Relaxed structures from a DFT study of these cases:
- a Ga vacancy near the interface of amorphous Al2O3 on amorphous InGa3Zn2O8
- a Ga vacancy with added 2 H near the interface of amorphous Al2O3 on amorphous InGa3Zn2O8

They can include metastable forms and reference structures, such as a clean host or a free molecule. Learned potentials proposed many of the starting structures, and made any amorphous part.

A periodic cell (Al52Ga29H2In10O158Zn20, charge +2, net moment 1 μB), relaxed in r2SCAN:
271
Lattice="11 0 0 0 11 0 0 0 25.3497" pbc="T T T"
Ga 8.373 3.857 0.176
O 7.843 9.386 0.223
O 0.297 9.889 0.256
In 2.549 3.905 0.444
Zn 7.523 0.355 0.704
Zn 3.63 0.645 0.7
O 5.614 7.192 0.719
Ga 9.585 9.091 0.876
Ga 5.568 5.252 1.032
Ga 3.477 7.34 1.04
O 8.949 5.409 1.118
O 5.819 3.224 1.235
O 3.705 5.464 1.191
In 10.977 6.181 1.21
O 1.53 7.706 1.195
O 9.046 2.739 1.514
Zn 10.99 2.851 1.617
O 0.413 0.97 1.724
O 3.033 2.276 1.694
O 3.329 10.048 1.742
Zn 1.465 9.664 1.869
O 8.979 10.539 2.105
O 6.285 0.41 2.239
O 0.78 4.457 2.294
O 9.84 7.785 2.267
Ga 6.034 2.159 2.675
Zn 8.255 6.377 2.665
O 5.993 5.542 2.902
O 3.939 7.764 2.874
Ga 10.308 0.359 3.072
Zn 8.808 3.595 3.156
O 7.282 7.932 3.223
In 7.276 9.97 3.412
Ga 2.84 2 3.474
Ga 3.857 9.79 3.478
Ga 5.621 7.312 3.576
O 0.374 9.81 3.558
O 4.645 2.61 3.931
O 0.896 6.72 3.889
Ga 10.653 8.068 3.91
O 7.299 2.565 3.975
Zn 4.724 4.652 3.998
O 2.934 0.323 4.148
Ga 1.189 4.813 4.052
O 8.874 5.189 4.144
O 9.964 1.799 4.21
Zn 2.732 7.116 4.392
O 5.433 9.571 4.397
O 1.693 2.904 4.561
O 3.014 5.187 4.68
O 8.57 10.652 4.918
O 2.942 8.879 5.125
Zn 1.599 10.334 5.064
Ga 8.269 1.484 5.17
O 5.155 7.112 5.411
Ga 5.457 2.5 5.633
O 9.954 7.994 5.588
Zn 10.822 2.736 5.713
O 5.946 4.308 5.796
O 0.392 4.654 5.778
In 7.984 4.771 5.944
O 6.601 1.145 6.093
Ga 4.605 8.793 6.084
O 8.796 2.788 6.481
In 2.361 3.924 6.506
Zn 10.621 6.302 6.503
In 8.981 9.511 6.631
O 0.486 10.366 6.585
O 4.007 2.515 6.778
Zn 4.882 5.773 6.779
O 4.516 10.413 7.038
O 6.974 9.119 7.226
O 0.975 2.383 7.348
O 8.979 5.774 7.41
O 1.141 7.1 7.411
Ga 6.289 10.84 7.423
Zn 1.629 0.544 7.642
Ga 0.759 8.821 7.621
O 3.363 5.16 7.775
O 8.665 0.184 8.031
O 4.174 8.038 8.01
O 6.024 5.966 8.341
O 10.046 8.93 8.443
Ga 4.404 1.992 8.477
In 8.058 2.187 8.451
Zn 2.655 6.751 8.619
O 6.092 1.26 8.689
O 1.963 9.602 8.739
Ga 3.838 9.807 8.754
O 3.148 0.77 8.922
In 6.22 7.944 8.926
Ga 0.363 2.635 9.088
Zn 8.864 5.066 9.179
O 9.697 3.201 9.477
O 7.294 3.853 9.451
Ga 5.694 4.669 9.538
O 0.157 0.818 9.616
O 5.506 9.811 9.672
Ga 9.542 10.861 9.685
O 4.456 3.3 9.815
O 1.54 3.849 9.791
Ga 9.595 7.917 9.893
O 7.841 7.474 10.152
Zn 1.762 10.931 10.274
O 10.073 6.199 10.401
O 8.213 0.978 10.527
Zn 6.294 0.339 10.588
O 2.006 6.894 10.55
Ga 2.924 3.182 10.842
O 5.271 6.991 11.039
O 9.949 9.481 10.957
In 0.815 5.279 11.231
O 5.312 5.68 11.236
O 2.97 9.739 11.191
O 2.28 1.558 11.419
In 9.095 2.598 11.606
Zn 8.402 6.38 11.777
Ga 2.221 8.211 11.811
O 5.235 1.063 12.063
O 8.268 4.541 12.132
O 10.946 3.416 12.161
O 2.853 4.255 12.31
Zn 3.578 0.148 12.411
H 4.391 7.572 12.411
Ga 0.924 1.462 12.7
O 10.188 0.913 12.783
Ga 10.023 9.281 12.81
O 3.608 7.618 12.996
O 8.606 7.942 12.971
O 0.706 8.358 12.996
Zn 4.435 4.796 13.153
O 0.421 5.699 13.275
Ga 6.111 1.94 13.385
H 2.201 3.284 13.425
O 1.896 0.033 13.459
O 6.004 3.787 13.546
O 7.983 2.164 13.563
Al 7.828 4.131 13.787
O 1.484 2.767 13.935
Al 0.082 4.093 13.905
O 6.725 10.262 13.877
Ga 7.311 8.589 14.102
Al 0.675 7.091 14.279
O 9.694 10.014 14.478
Ga 9.395 0.955 14.572
O 9.465 4.042 14.618
O 7.525 5.701 14.701
Al 3.815 7.597 14.84
O 4.283 5.767 14.896
O 5.839 7.692 14.986
O 5.517 1.499 15.123
O 2.153 6.84 15.143
O 3.427 9.386 15.094
Al 2.047 10.527 15.109
Al 6.479 0.03 15.418
O 10.354 7.329 15.418
O 3.253 3.489 15.568
Al 5.931 5.84 15.571
O 10.603 1.971 15.733
O 0.841 4.333 15.687
Al 2.602 5.165 15.747
Al 8.794 6.494 15.735
Al 1.597 2.583 15.822
O 8.197 8.287 15.913
O 8.114 0.448 15.964
O 2.356 0.997 16.022
Al 10.038 9.056 16.012
O 0.752 9.706 16.023
Al 4.771 2.817 16.145
Al 9.817 3.558 16.372
O 5.877 4.201 16.425
O 5.783 9.859 16.515
Al 4.116 9.446 16.736
Al 6.559 8.246 16.783
O 9.027 5.197 16.918
O 4.148 7.699 16.94
O 8.145 2.899 16.983
O 6.765 6.435 17.131
Al 7.363 4.444 17.376
Al 8.058 1.256 17.544
O 2.646 5.374 17.507
O 4.417 2.017 17.651
O 1.642 2.635 17.745
O 2.979 10.262 17.662
Al 1.247 9.692 17.756
Al 2.797 1.092 17.91
O 10.248 9.171 18.017
O 10.418 3.502 18.149
Al 2.96 7.02 18.101
O 1.498 8.011 18.183
O 6.622 0.633 18.332
Al 1.343 4.395 18.344
O 9.489 0.878 18.49
O 0.236 5.76 18.541
O 6.97 8.571 18.466
O 1 0.271 18.567
Al 0.041 1.863 18.559
Al 9.58 5.089 18.926
Al 7.365 6.861 18.949
Al 10.873 7.461 18.924
O 9.116 6.908 19.023
O 7.606 4.844 19.076
Al 5.24 1.601 19.205
Al 9.579 10.298 19.328
Al 6.48 10.079 19.441
O 4.802 9.387 19.596
O 3.496 0.996 19.659
O 3.566 6.824 19.722
O 2.024 4.285 20.043
O 6.083 2.941 20.121
O 6.057 6.476 20.085
O 8.095 10.158 20.216
O 0.601 1.946 20.252
Al 1.114 0.191 20.476
Al 6.235 4.73 20.541
O 5.798 0.489 20.617
O 9.9 4.729 20.642
O 0.3 7.525 20.639
Al 5.003 7.876 20.608
O 2.225 9.78 20.569
O 10.578 10.337 20.745
Al 3.903 10.523 20.662
Al 3.065 5.544 20.812
Al 1.446 3.076 21.24
O 4.474 4.625 21.382
Al 6.674 1.836 21.487
Al 0.155 5.855 21.527
Al 1.839 8.188 21.515
O 6.371 8.687 21.493
O 8.358 2.369 21.944
O 1.911 6.291 21.905
O 3.704 8.214 21.863
Al 7.737 9.627 21.881
O 7.291 4.902 22.026
Al 8.979 4.238 22.119
O 1.123 0.427 22.272
O 2.797 2.472 22.254
O 0.543 4.036 22.369
O 4.029 10.956 22.477
Al 10.743 10.194 22.58
Al 4.233 3.422 22.672
O 9.866 6.046 22.737
O 9.21 9.075 22.702
O 7.213 0.141 22.838
O 5.719 2.481 22.844
Al 2.598 0.842 23.048
O 0.933 8.843 23.021
O 5.101 6.408 23.391
Al 8.567 1.409 23.451
Al 6.665 5.769 23.455
Al 9.331 7.484 23.527
Al 4.288 7.914 23.478
Al 5.484 10.827 23.526
O 10.052 0.491 23.861
O 9.364 3.742 23.901
Al 0.131 3.966 24.047
O 7.664 7.128 24.03
O 5.476 9.15 24.104
O 4.118 3.495 24.434
O 2.203 0.529 24.702
O 2.982 8.012 24.653
O 7.592 1.952 24.848
Al 5.771 2.631 24.778
O 6.698 4.582 24.829
Al 1.158 8.38 24.768
O 5.218 0.873 24.927
O 0.625 2.586 25.038
O 0.994 5.164 24.99
O 10.357 7.7 24.961
Al 6.646 8.201 25.051
Al 0.485 0.739 25.202

A periodic cell (Al52Ga29H2In10O158Zn20, charge +4, net moment 1 μB), relaxed in r2SCAN:
271
Lattice="11 0 0 0 11 0 0 0 25.3497" pbc="T T T"
Ga 8.419 3.838 0.193
O 7.911 9.385 0.239
O 0.291 9.926 0.24
In 2.562 3.95 0.421
Zn 3.626 0.72 0.648
Zn 7.64 0.37 0.699
Ga 9.627 9.078 0.926
Ga 5.614 5.181 0.99
O 5.96 7.14 0.979
O 3.756 5.521 1.127
Ga 3.274 7.327 1.052
O 5.816 3.17 1.219
O 8.977 5.397 1.153
In 10.962 6.17 1.192
O 1.448 7.749 1.211
O 9.055 2.732 1.557
Zn 0.006 2.884 1.641
O 3.322 10.095 1.633
O 0.437 0.987 1.728
O 3.032 2.334 1.652
Zn 1.458 9.858 1.854
O 6.35 0.38 2.147
O 9.045 10.547 2.118
O 0.84 4.492 2.293
O 9.885 7.77 2.347
Ga 6.046 2.093 2.658
O 3.969 7.83 2.736
Zn 8.362 6.351 2.78
O 6.03 5.399 2.871
Ga 5.698 7.237 3.046
Ga 10.343 0.39 3.109
Zn 8.773 3.516 3.247
Ga 2.842 2.046 3.424
O 7.343 7.916 3.37
Ga 3.872 9.866 3.353
In 7.346 9.967 3.365
O 0.421 9.851 3.57
O 4.661 2.537 3.929
O 1.072 6.747 3.915
Ga 10.819 8.082 3.928
O 2.896 0.361 4.027
O 7.266 2.436 4.026
Zn 4.813 4.558 4.022
Ga 1.284 4.849 4.057
O 9.958 1.802 4.249
O 8.831 5.11 4.252
O 5.462 9.928 4.291
Zn 2.934 7.146 4.402
O 1.729 2.941 4.542
O 3.131 5.175 4.759
O 8.611 10.603 4.939
O 3.052 8.972 4.995
O 5.102 7.255 5.13
Zn 1.682 10.368 5.064
Ga 8.256 1.412 5.251
Ga 5.455 2.356 5.647
Zn 10.786 2.815 5.72
O 10.253 8.07 5.692
O 5.893 4.198 5.834
O 0.494 4.664 5.788
Ga 4.846 8.992 5.777
In 7.907 4.758 6.081
O 6.607 1.061 6.255
Zn 4.854 5.954 6.438
O 8.812 2.748 6.506
In 2.442 3.871 6.492
Zn 10.689 6.235 6.554
In 8.885 9.392 6.617
O 0.663 10.364 6.64
O 3.962 2.354 6.792
O 6.88 9.012 7.074
O 4.499 10.11 7.201
O 0.966 2.47 7.386
O 9.044 5.789 7.417
O 1.298 7.011 7.393
Ga 0.687 8.702 7.449
Zn 1.583 0.654 7.635
Ga 6.266 10.715 7.67
O 3.652 5.082 7.771
O 6.129 6.069 7.901
O 8.544 0.058 8.1
In 7.984 2.146 8.436
O 10.014 8.787 8.35
Ga 4.319 1.833 8.522
Ga 5.373 4.59 8.715
Zn 2.682 6.597 8.694
O 6.028 1.252 8.782
O 3.087 0.53 8.893
O 4.135 7.841 8.894
In 6.247 7.884 8.86
O 1.758 9.311 8.939
O 7.068 3.926 8.957
Ga 3.836 9.652 9.026
Ga 0.279 2.762 9.106
Zn 8.703 5.093 9.177
O 9.572 3.235 9.488
H 1.665 8.533 9.541
O 0.134 0.875 9.569
O 5.742 9.864 9.563
O 4.365 3.28 9.684
O 1.495 3.995 9.735
Ga 9.518 10.893 9.717
Ga 9.533 7.886 9.86
O 7.785 7.367 10.121
Zn 1.724 0.058 10.326
O 9.998 6.184 10.425
O 1.797 7.095 10.545
O 8.229 1.024 10.55
Zn 6.357 0.352 10.652
Ga 2.906 3.366 10.816
O 5.224 6.008 10.833
O 9.904 9.467 10.914
O 3.028 9.802 11.112
In 0.774 5.373 11.259
O 2.322 1.698 11.388
In 9.15 2.59 11.655
Zn 8.412 6.323 11.81
O 5.823 5.997 11.885
Ga 2.233 8.313 11.864
O 5.271 1.069 12.069
O 10.982 3.497 12.088
O 8.208 4.471 12.131
O 2.992 4.641 12.097
Zn 3.605 0.241 12.393
H 3.521 6.564 12.626
Ga 0.996 1.583 12.734
O 10.248 0.974 12.789
Ga 9.996 9.268 12.785
O 3.53 7.486 12.95
O 8.591 7.928 12.944
O 0.705 8.416 13.031
O 0.428 5.728 13.321
O 1.941 0.042 13.373
Ga 6.152 1.886 13.42
O 8.005 2.139 13.603
O 5.949 3.718 13.634
Zn 4.077 4.229 13.587
Al 7.825 4.08 13.815
Al 0.133 4.082 13.877
O 6.729 10.255 13.867
O 1.331 2.768 14.031
Ga 7.278 8.566 14.068
Al 0.677 7.125 14.31
O 9.682 10.031 14.438
Ga 9.439 0.974 14.591
O 9.508 4 14.608
O 7.538 5.659 14.704
Al 3.798 7.543 14.815
O 4.244 5.748 14.938
O 5.824 7.656 14.959
O 3.407 9.344 15.011
Al 2.037 10.516 15.032
O 5.534 1.452 15.15
O 2.126 6.838 15.212
Al 6.52 0.002 15.426
O 10.339 7.346 15.43
O 3.302 3.485 15.461
Al 5.921 5.803 15.533
Al 8.784 6.496 15.732
Al 1.532 2.526 15.787
O 0.838 4.328 15.828
Al 2.56 5.155 15.794
O 10.573 1.913 15.894
O 8.168 8.285 15.879
O 8.146 0.421 15.98
O 2.367 0.963 15.982
Al 10.003 9.076 15.974
O 0.743 9.703 15.975
Al 4.804 2.795 16.135
Al 9.866 3.58 16.38
O 5.883 4.187 16.436
O 5.778 9.845 16.499
Al 4.105 9.445 16.645
Al 6.523 8.215 16.753
O 9.064 5.217 16.931
O 4.17 7.711 16.918
O 8.172 2.919 16.991
O 6.782 6.415 17.114
Al 7.379 4.459 17.364
Al 8.089 1.272 17.53
O 2.658 5.359 17.542
O 4.403 2.021 17.632
O 2.999 10.233 17.636
O 1.654 2.59 17.72
Al 1.258 9.681 17.696
Al 2.802 1.07 17.872
O 10.235 9.149 17.992
Al 2.983 7.029 18.07
O 10.45 3.514 18.186
O 1.494 7.999 18.16
O 6.63 0.658 18.309
Al 1.322 4.353 18.307
O 6.98 8.569 18.428
O 1.008 0.231 18.546
O 9.479 0.863 18.527
Al 0.047 1.833 18.518
O 0.261 5.747 18.684
Al 10.863 7.465 18.836
Al 7.373 6.866 18.929
Al 9.573 5.062 18.965
O 7.619 4.849 19.076
O 9.134 6.907 19.069
Al 5.23 1.627 19.175
Al 9.562 10.268 19.323
Al 6.496 10.106 19.35
O 3.499 0.991 19.631
O 3.602 6.847 19.686
O 4.868 9.379 19.664
O 2.061 4.223 20
O 6.045 2.971 20.114
O 6.078 6.489 20.081
O 0.608 1.912 20.228
O 8.069 10.094 20.22
Al 1.139 0.16 20.439
Al 6.228 4.752 20.533
O 5.792 0.509 20.593
O 0.301 7.575 20.641
Al 5.03 7.867 20.65
O 2.298 9.776 20.587
O 9.839 4.656 20.695
Al 3.07 5.525 20.687
O 10.615 10.247 20.71
Al 3.972 10.569 20.656
Al 1.49 3.027 21.207
O 4.452 4.692 21.415
Al 6.627 1.852 21.469
Al 0.092 5.717 21.545
Al 1.917 8.275 21.567
O 1.802 6.359 21.659
O 6.346 8.584 21.671
O 8.321 2.321 21.936
O 3.718 8.09 21.931
Al 7.713 9.571 21.894
O 7.255 4.899 22.037
Al 8.874 4.123 22.12
O 1.136 0.412 22.234
O 2.841 2.437 22.225
O 0.657 4.064 22.353
O 4.053 10.899 22.487
Al 10.746 10.2 22.567
Al 4.234 3.44 22.675
O 9.227 9.073 22.683
O 5.728 2.514 22.834
O 9.924 6.088 22.764
O 7.195 0.081 22.855
Al 2.616 0.817 23.024
O 0.946 8.853 23.022
Al 8.525 1.321 23.427
Al 6.691 5.762 23.496
Al 9.35 7.502 23.539
Al 4.322 7.89 23.556
Al 5.49 10.756 23.571
O 5.12 6.38 23.66
O 10.056 0.489 23.819
O 9.373 3.777 23.869
Al 0.138 3.995 24.02
O 7.698 7.118 24.038
O 5.475 9.109 24.244
O 4.13 3.513 24.431
O 2.18 0.568 24.672
O 2.947 8 24.662
O 7.627 1.935 24.832
Al 5.79 2.613 24.762
O 6.749 4.536 24.834
Al 1.129 8.421 24.785
O 5.203 0.886 24.884
O 0.581 2.62 25.038
O 1.017 5.196 24.958
O 10.358 7.721 24.984
Al 6.726 8.171 25.118
Al 0.47 0.78 25.179

A periodic cell (Al52Ga29H2In10O158Zn20, charge +2, net moment 1 μB), relaxed in r2SCAN:
271
Lattice="11 0 0 0 11 0 0 0 25.3497" pbc="T T T"
Ga 8.402 3.861 0.229
O 0.285 9.919 0.245
O 7.889 9.37 0.25
In 2.554 3.933 0.405
Zn 3.633 0.708 0.645
Zn 7.58 0.339 0.661
Ga 9.614 9.075 0.926
Ga 5.595 5.187 0.981
O 5.922 7.156 0.975
O 3.738 5.513 1.12
Ga 3.267 7.323 1.052
O 5.811 3.167 1.216
O 8.945 5.425 1.195
In 10.945 6.168 1.201
O 1.438 7.741 1.212
O 3.025 2.326 1.649
O 9.036 2.776 1.611
O 3.311 10.097 1.648
O 0.417 0.985 1.741
Zn 10.986 2.884 1.666
Zn 1.446 9.847 1.856
O 6.323 0.366 2.138
O 9.032 10.545 2.12
O 0.808 4.499 2.32
O 9.879 7.776 2.361
Ga 6.04 2.085 2.649
O 3.948 7.821 2.745
Zn 8.355 6.359 2.834
O 6.013 5.404 2.857
Ga 5.683 7.241 3.041
Ga 10.32 0.392 3.124
Zn 8.73 3.567 3.299
Ga 2.833 2.047 3.424
O 7.323 7.923 3.379
Ga 3.861 9.861 3.368
In 7.338 9.977 3.365
O 0.411 9.851 3.578
O 4.652 2.527 3.915
O 1.075 6.748 3.939
Ga 10.821 8.079 3.938
O 2.889 0.362 4.035
O 7.259 2.413 4.01
Zn 4.818 4.557 4.03
Ga 1.291 4.842 4.073
O 9.953 1.804 4.279
O 8.762 5.139 4.341
O 5.457 9.904 4.288
Zn 2.942 7.141 4.434
O 1.728 2.944 4.544
O 3.128 5.167 4.778
O 8.606 10.614 4.938
O 3.051 8.975 5.01
Zn 1.677 10.365 5.067
O 5.077 7.231 5.154
Ga 8.245 1.431 5.266
Ga 5.432 2.349 5.641
Zn 10.755 2.836 5.746
O 10.236 8.06 5.696
O 5.864 4.181 5.787
O 0.5 4.663 5.804
Ga 4.859 8.976 5.797
O 6.597 1.065 6.244
In 7.82 4.836 6.201
O 8.773 2.773 6.532
In 2.442 3.882 6.532
Zn 4.817 5.917 6.479
Zn 10.69 6.226 6.573
In 8.883 9.394 6.611
O 0.658 10.354 6.643
O 3.935 2.337 6.778
O 6.87 8.999 7.037
O 4.521 10.182 7.155
O 0.955 2.451 7.371
O 1.289 7.007 7.41
O 9.086 5.775 7.488
Ga 0.681 8.696 7.464
Zn 1.609 0.649 7.609
Ga 6.295 10.717 7.663
O 3.658 5.079 7.833
O 6.227 5.999 7.81
O 8.503 0.045 8.086
O 10.004 8.809 8.368
Ga 4.33 1.849 8.508
In 7.964 2.159 8.465
O 4.142 7.871 8.623
Zn 2.69 6.582 8.727
O 6.032 1.246 8.784
In 6.246 7.831 8.803
O 3.095 0.53 8.876
O 1.768 9.302 8.933
Ga 5.42 4.707 8.97
Ga 3.855 9.665 8.952
Ga 0.277 2.707 9.104
O 7.097 3.94 9.094
Zn 8.768 5.048 9.245
O 0.126 0.823 9.535
O 9.581 3.181 9.501
H 1.693 8.525 9.542
O 5.742 9.832 9.537
O 4.362 3.24 9.708
O 1.475 3.954 9.71
Ga 9.507 10.852 9.699
Ga 9.547 7.863 9.874
O 7.776 7.41 10.106
Zn 1.721 0.009 10.304
O 10.006 6.173 10.435
O 8.227 0.985 10.547
O 4.938 5.941 10.472
O 1.818 7.087 10.535
Zn 6.346 0.321 10.651
Ga 2.875 3.301 10.793
O 9.923 9.444 10.92
O 3.044 9.769 11.087
In 0.792 5.343 11.274
O 2.289 1.634 11.368
O 5.597 5.997 11.627
In 9.152 2.557 11.671
Zn 8.204 6.316 11.755
Ga 2.278 8.271 11.874
O 5.262 1.058 12.063
O 10.995 3.448 12.093
O 8.253 4.463 12.12
O 2.868 4.565 12.069
Zn 3.6 0.206 12.381
H 4.33 7.128 12.438
Ga 0.991 1.551 12.742
O 10.239 0.936 12.8
Ga 10.007 9.224 12.79
O 8.569 7.912 12.924
O 3.679 7.642 12.958
O 0.735 8.374 13.025
Zn 4.301 4.594 13.243
O 0.406 5.696 13.322
O 1.95 0.01 13.383
Ga 6.124 1.922 13.404
O 7.984 2.131 13.585
O 5.98 3.761 13.587
Al 7.855 4.087 13.795
Al 0.149 4.048 13.895
O 6.715 10.246 13.861
O 1.319 2.713 14.051
Ga 7.304 8.573 14.082
Al 0.679 7.086 14.308
O 9.688 9.993 14.443
Ga 9.443 0.95 14.603
O 9.51 3.956 14.604
O 7.556 5.664 14.693
Al 3.831 7.556 14.819
O 4.282 5.742 14.89
O 5.841 7.659 14.969
O 5.523 1.472 15.132
O 3.407 9.343 15.06
Al 2.047 10.515 15.053
O 2.165 6.82 15.153
Al 6.496 0.01 15.41
O 10.347 7.332 15.43
O 3.268 3.474 15.545
Al 5.944 5.797 15.534
Al 1.598 2.547 15.799
O 0.834 4.325 15.797
Al 2.588 5.134 15.764
Al 8.786 6.493 15.752
O 10.552 1.879 15.912
O 8.179 8.283 15.891
O 8.128 0.407 15.967
O 2.38 0.954 16.007
Al 10.025 9.059 15.997
O 0.751 9.704 15.988
Al 4.778 2.802 16.138
Al 9.86 3.546 16.379
O 5.886 4.183 16.424
O 5.772 9.848 16.493
Al 4.104 9.436 16.688
Al 6.523 8.218 16.753
O 9.046 5.181 16.914
O 4.184 7.696 16.942
O 8.155 2.892 16.994
O 6.79 6.415 17.103
Al 7.375 4.432 17.369
Al 8.088 1.247 17.526
O 2.676 5.361 17.521
O 4.422 2.009 17.646
O 1.66 2.598 17.738
Al 1.258 9.679 17.718
O 3.004 10.233 17.672
Al 2.808 1.071 17.895
O 10.251 9.162 17.998
Al 2.983 7.013 18.096
O 10.435 3.496 18.176
O 1.511 8.001 18.155
O 6.633 0.638 18.311
Al 1.339 4.37 18.31
O 6.961 8.567 18.429
O 9.476 0.853 18.528
Al 0.045 1.832 18.517
O 1.01 0.237 18.554
O 0.254 5.752 18.556
Al 9.593 5.082 18.918
Al 7.375 6.863 18.919
Al 10.888 7.456 18.901
O 9.127 6.907 19
O 7.607 4.851 19.071
Al 5.245 1.612 19.195
Al 9.568 10.262 19.331
Al 6.495 10.104 19.368
O 3.516 0.982 19.653
O 3.571 6.837 19.73
O 4.862 9.382 19.67
O 2.034 4.266 20.03
O 6.065 2.972 20.115
O 6.079 6.498 20.082
O 0.615 1.92 20.224
O 8.072 10.068 20.217
Al 1.121 0.167 20.453
Al 6.253 4.756 20.533
O 5.835 0.515 20.609
O 9.884 4.745 20.646
O 0.309 7.536 20.622
O 2.255 9.761 20.586
Al 5.024 7.869 20.658
O 10.579 10.322 20.738
Al 3.92 10.529 20.664
Al 3.056 5.538 20.793
Al 1.441 3.058 21.219
O 4.49 4.685 21.421
Al 6.672 1.876 21.469
Al 0.147 5.864 21.495
Al 1.849 8.168 21.519
O 6.346 8.601 21.678
O 1.895 6.267 21.892
O 3.71 8.138 21.917
Al 7.72 9.583 21.896
O 8.357 2.373 21.957
O 7.293 4.92 22.035
Al 8.988 4.25 22.135
O 2.815 2.47 22.235
O 1.137 0.415 22.251
O 0.52 3.994 22.362
O 4.046 10.927 22.482
Al 10.748 10.193 22.564
Al 4.241 3.434 22.665
O 9.9 6.062 22.74
O 9.22 9.075 22.703
O 5.738 2.51 22.835
O 7.22 0.098 22.864
Al 2.609 0.839 23.026
O 0.926 8.835 23.022
Al 8.55 1.367 23.433
Al 6.689 5.763 23.484
Al 9.349 7.492 23.526
Al 4.297 7.909 23.539
Al 5.497 10.771 23.542
O 5.13 6.415 23.662
O 10.061 0.501 23.841
O 9.354 3.812 23.934
Al 0.121 3.989 24.042
O 7.7 7.112 24.044
O 5.464 9.127 24.232
O 4.134 3.507 24.426
O 2.179 0.58 24.68
O 2.945 8.016 24.675
O 7.631 1.941 24.849
Al 5.796 2.615 24.757
O 6.732 4.549 24.84
Al 1.121 8.411 24.772
O 5.216 0.881 24.882
O 1.003 5.189 24.979
O 10.345 7.709 24.986
O 0.577 2.621 25.07
Al 6.7 8.164 25.098
Al 0.463 0.779 25.184
